Relaxed structures: P-421m BaTe3(100) on F-43m GaAs(110)

4 cells of BaTe3(100) on 6 of GaAs(110), with [010] along [1-10]; the film is strained by +0.2% and −4.3% in the plane and +1.3% along its normal. The learned potential PET-MAD placed the film on the substrate, for up to three pairs of terminations. DFT then relaxed up to 6 Å on each side of the interface, with the rest of the substrate held and the rest of the film rigid, and the same atoms of each slab alone.

The interface (72 As, 24 Ba, 72 Ga and 72 Te atoms), relaxed in r2SCAN+rVV10:
240
Lattice="7.9899 0 0 0 16.9491 0 0 0 61.44" pbc="T T F"
As 3.987 1.229 6.707
As 7.982 1.229 6.707
As 3.987 6.878 6.707
As 7.982 6.878 6.707
As 3.987 12.528 6.707
As 7.982 12.528 6.707
Ga 1.99 2.421 7.376
Ga 5.985 2.421 7.376
Ga 1.99 8.071 7.376
Ga 5.985 8.071 7.376
Ga 1.99 13.72 7.376
Ga 5.985 13.72 7.376
Ga 3.994 0.015 8.86
Ga 7.989 0.015 8.86
Ga 3.994 5.665 8.86
Ga 7.989 5.665 8.86
Ga 3.994 11.314 8.86
Ga 7.989 11.314 8.86
As 1.995 4.246 8.96
As 5.99 4.246 8.96
As 1.995 9.896 8.96
As 5.99 9.896 8.96
As 1.995 15.546 8.96
As 5.99 15.546 8.96
As 3.994 1.387 10.926
As 7.989 1.387 10.926
As 3.994 7.037 10.926
As 7.989 7.037 10.926
As 3.994 12.687 10.926
As 7.989 12.687 10.926
Ga 1.997 2.811 10.957
Ga 5.992 2.811 10.957
Ga 1.997 8.46 10.957
Ga 5.992 8.46 10.957
Ga 1.997 14.11 10.957
Ga 5.992 14.11 10.957
Ga 0 0 12.939
Ga 3.995 0 12.939
As 1.998 4.237 12.939
As 5.992 4.237 12.939
Ga 0 5.65 12.939
Ga 3.995 5.65 12.939
As 1.998 9.887 12.939
As 5.992 9.887 12.939
Ga 0 11.299 12.939
Ga 3.995 11.299 12.939
As 1.998 15.537 12.939
As 5.992 15.537 12.939
As 0 1.412 14.937
As 3.995 1.412 14.937
Ga 1.998 2.825 14.937
Ga 5.992 2.825 14.937
As 0 7.062 14.937
As 3.995 7.062 14.937
Ga 1.998 8.475 14.937
Ga 5.992 8.475 14.937
As 0 12.712 14.937
As 3.995 12.712 14.937
Ga 1.998 14.124 14.937
Ga 5.992 14.124 14.937
Ga 0 0 16.934
Ga 3.995 0 16.934
As 1.998 4.237 16.934
As 5.992 4.237 16.934
Ga 0 5.65 16.934
Ga 3.995 5.65 16.934
As 1.998 9.887 16.934
As 5.992 9.887 16.934
Ga 0 11.299 16.934
Ga 3.995 11.299 16.934
As 1.998 15.537 16.934
As 5.992 15.537 16.934
As 0 1.412 18.932
As 3.995 1.412 18.932
Ga 1.998 2.825 18.932
Ga 5.992 2.825 18.932
As 0 7.062 18.932
As 3.995 7.062 18.932
Ga 1.998 8.475 18.932
Ga 5.992 8.475 18.932
As 0 12.712 18.932
As 3.995 12.712 18.932
Ga 1.998 14.124 18.932
Ga 5.992 14.124 18.932
Ga 0 0 20.929
Ga 3.995 0 20.929
As 1.998 4.237 20.929
As 5.992 4.237 20.929
Ga 0 5.65 20.929
Ga 3.995 5.65 20.929
As 1.998 9.887 20.929
As 5.992 9.887 20.929
Ga 0 11.299 20.929
Ga 3.995 11.299 20.929
As 1.998 15.537 20.929
As 5.992 15.537 20.929
As 0 1.412 22.927
As 3.995 1.412 22.927
Ga 1.998 2.825 22.927
Ga 5.992 2.825 22.927
As 0 7.062 22.927
As 3.995 7.062 22.927
Ga 1.998 8.475 22.927
Ga 5.992 8.475 22.927
As 0 12.712 22.927
As 3.995 12.712 22.927
Ga 1.998 14.124 22.927
Ga 5.992 14.124 22.927
Ga 0.015 0.003 24.912
As 6 4.24 24.928
Ga 4 5.658 24.933
As 1.985 9.867 24.931
Ga 4.008 11.257 24.888
Ga 7.978 11.293 24.914
As 1.995 15.509 24.941
As 5.998 15.562 24.88
Ga 3.98 16.919 24.868
As 1.993 4.238 24.957
Ga -0.001 5.675 24.969
As 6.007 9.841 24.975
As 3.992 1.415 26.822
As 4.032 12.765 26.827
As 7.98 1.383 26.919
Ga 5.992 2.819 26.93
Ga 1.968 8.425 26.927
As 7.958 12.783 26.858
Ga 5.998 14.234 26.914
Ga 1.99 2.796 26.966
As 4.024 7.097 26.969
Ga 1.997 14.137 26.998
As 7.977 6.998 27.081
Ga 6.05 8.536 27.094
Ga 4.017 16.581 28.414
Ga 3.997 5.209 28.481
Ga 4.269 11.044 28.468
As 2.013 10.139 28.725
Ga 7.935 16.704 28.743
Ga 7.853 11.408 28.844
Ga 7.946 5.238 28.857
As 5.911 3.915 29.093
As 2.04 3.956 29.126
As 5.931 15.328 29.087
As 2.018 15.405 29.099
As 6.083 9.758 29.282
Te 1.52 8.784 30.824
Te 0.141 13.033 31.021
Te 0.111 1.105 31.099
Te 0.123 5.794 31.566
Te 6.499 16.169 32.569
Te 6.577 3.647 32.73
Ba 2.221 15.635 32.71
Ba 2.364 3.098 32.832
Te 6.375 11.542 32.791
Te 6.492 7.988 33.072
Ba 2.421 11.367 33.081
Ba 2.888 7.19 33.358
Te 4.956 13.674 34.078
Te 4.833 0.757 34.183
Te 4.867 4.853 34.566
Te 4.788 9.526 34.702
Te 0.847 0.87 35.218
Te 0.843 5.06 35.315
Te 0.791 9.291 35.281
Te 0.815 13.597 35.25
Te 2.395 2.587 36.903
Ba 6.39 2.991 36.877
Te 2.395 6.824 36.903
Ba 6.39 7.228 36.877
Te 2.395 11.061 36.903
Ba 6.39 11.465 36.877
Te 2.395 15.299 36.903
Ba 6.39 15.702 36.877
Te 4.011 0.837 38.487
Te 4.011 5.074 38.487
Te 4.011 9.311 38.487
Te 4.011 13.548 38.487
Te 7.967 0.887 39.33
Te 7.967 5.124 39.33
Te 7.967 9.361 39.33
Te 7.967 13.599 39.33
Ba 2.397 2.991 40.914
Te 6.392 3.399 40.944
Ba 2.397 7.228 40.914
Te 6.392 7.637 40.944
Ba 2.397 11.465 40.914
Te 6.392 11.874 40.944
Ba 2.397 15.702 40.914
Te 6.392 16.111 40.944
Te 4.775 0.912 42.525
Te 4.775 5.15 42.525
Te 4.775 9.387 42.525
Te 4.775 13.624 42.525
Te 0.814 0.858 43.37
Te 0.814 5.095 43.37
Te 0.814 9.332 43.37
Te 0.814 13.57 43.37
Te 2.395 2.587 44.976
Ba 6.39 2.991 44.95
Te 2.395 6.824 44.976
Ba 6.39 7.228 44.95
Te 2.395 11.061 44.976
Ba 6.39 11.465 44.95
Te 2.395 15.299 44.976
Ba 6.39 15.702 44.95
Te 4.011 0.837 46.56
Te 4.011 5.074 46.56
Te 4.011 9.311 46.56
Te 4.011 13.548 46.56
Te 7.967 0.887 47.403
Te 7.967 5.124 47.403
Te 7.967 9.361 47.403
Te 7.967 13.599 47.403
Ba 2.397 2.991 48.987
Te 6.392 3.399 49.017
Ba 2.397 7.228 48.987
Te 6.392 7.637 49.017
Ba 2.397 11.465 48.987
Te 6.392 11.874 49.017
Ba 2.397 15.702 48.987
Te 6.392 16.111 49.017
Te 4.773 0.911 50.556
Te 4.773 5.148 50.556
Te 4.773 9.386 50.556
Te 4.773 13.623 50.556
Te 1.049 0.899 51.673
Te 1.049 5.136 51.673
Te 1.049 9.373 51.673
Te 1.049 13.611 51.673
Ba 6.409 3.016 52.723
Ba 6.409 7.253 52.723
Ba 6.409 11.49 52.723
Ba 6.409 15.727 52.723
Te 2.756 2.723 53.309
Te 2.756 6.96 53.309
Te 2.756 11.197 53.309
Te 2.756 15.435 53.309
Te 4.37 0.863 54.757
Te 4.37 5.1 54.757
Te 4.37 9.337 54.757
Te 4.37 13.575 54.757

The strained slab of P-421m BaTe3(100) alone (24 Ba and 72 Te atoms), relaxed in r2SCAN+rVV10:
96
Lattice="7.9899 0 0 0 16.9491 0 0 0 38.4" pbc="T T F"
Te 0.405 0.875 7.412
Te 0.406 5.111 7.41
Te 0.405 9.348 7.412
Te 0.404 13.586 7.413
Te 6.827 3.201 8.862
Te 6.827 7.437 8.863
Te 6.826 11.674 8.863
Te 6.826 15.913 8.862
Ba 2.476 2.961 9.425
Ba 2.476 7.198 9.425
Ba 2.476 11.435 9.426
Ba 2.476 15.672 9.426
Te 5.123 0.835 10.458
Te 5.123 5.072 10.459
Te 5.123 9.309 10.458
Te 5.123 13.547 10.458
Te 0.855 0.826 11.611
Te 0.855 5.063 11.611
Te 0.855 9.3 11.611
Te 0.855 13.537 11.611
Ba 6.443 2.973 13.129
Ba 6.443 7.211 13.129
Ba 6.443 11.448 13.129
Ba 6.443 15.685 13.129
Te 2.448 2.569 13.155
Te 2.448 6.807 13.155
Te 2.448 11.044 13.155
Te 2.448 15.281 13.155
Te 4.065 0.819 14.739
Te 4.065 5.056 14.739
Te 4.065 9.294 14.739
Te 4.065 13.531 14.739
Te 0.031 0.87 15.582
Te 0.031 5.107 15.582
Te 0.031 9.344 15.582
Te 0.031 13.581 15.582
Ba 2.45 2.973 17.166
Te 6.445 3.382 17.196
Ba 2.45 7.211 17.166
Te 6.445 7.619 17.196
Ba 2.45 11.448 17.166
Te 6.445 11.857 17.196
Ba 2.45 15.685 17.166
Te 6.445 16.094 17.196
Te 4.828 0.895 18.777
Te 4.828 5.132 18.777
Te 4.828 9.37 18.777
Te 4.828 13.607 18.777
Te 0.867 0.841 19.622
Te 0.867 5.078 19.622
Te 0.867 9.315 19.622
Te 0.867 13.552 19.622
Te 2.448 2.569 21.228
Ba 6.443 2.973 21.202
Te 2.448 6.807 21.228
Ba 6.443 7.211 21.202
Te 2.448 11.044 21.228
Ba 6.443 11.448 21.202
Te 2.448 15.281 21.228
Ba 6.443 15.685 21.202
Te 4.065 0.819 22.812
Te 4.065 5.056 22.812
Te 4.065 9.294 22.812
Te 4.065 13.531 22.812
Te 0.031 0.87 23.655
Te 0.031 5.107 23.655
Te 0.031 9.344 23.655
Te 0.031 13.581 23.655
Ba 2.45 2.973 25.239
Ba 2.45 7.211 25.239
Ba 2.45 11.448 25.239
Ba 2.45 15.685 25.239
Te 6.445 3.382 25.269
Te 6.445 7.619 25.269
Te 6.445 11.857 25.269
Te 6.445 16.094 25.269
Te 4.827 0.894 26.808
Te 4.827 5.131 26.808
Te 4.827 9.368 26.808
Te 4.827 13.606 26.808
Te 1.102 0.882 27.925
Te 1.102 5.119 27.925
Te 1.102 9.356 27.925
Te 1.102 13.593 27.925
Ba 6.462 2.998 28.975
Ba 6.462 7.236 28.975
Ba 6.462 11.473 28.975
Ba 6.462 15.71 28.975
Te 2.809 2.706 29.561
Te 2.809 6.943 29.561
Te 2.809 11.18 29.561
Te 2.809 15.417 29.561
Te 4.423 0.845 31.009
Te 4.423 5.083 31.009
Te 4.423 9.32 31.009
Te 4.423 13.557 31.009
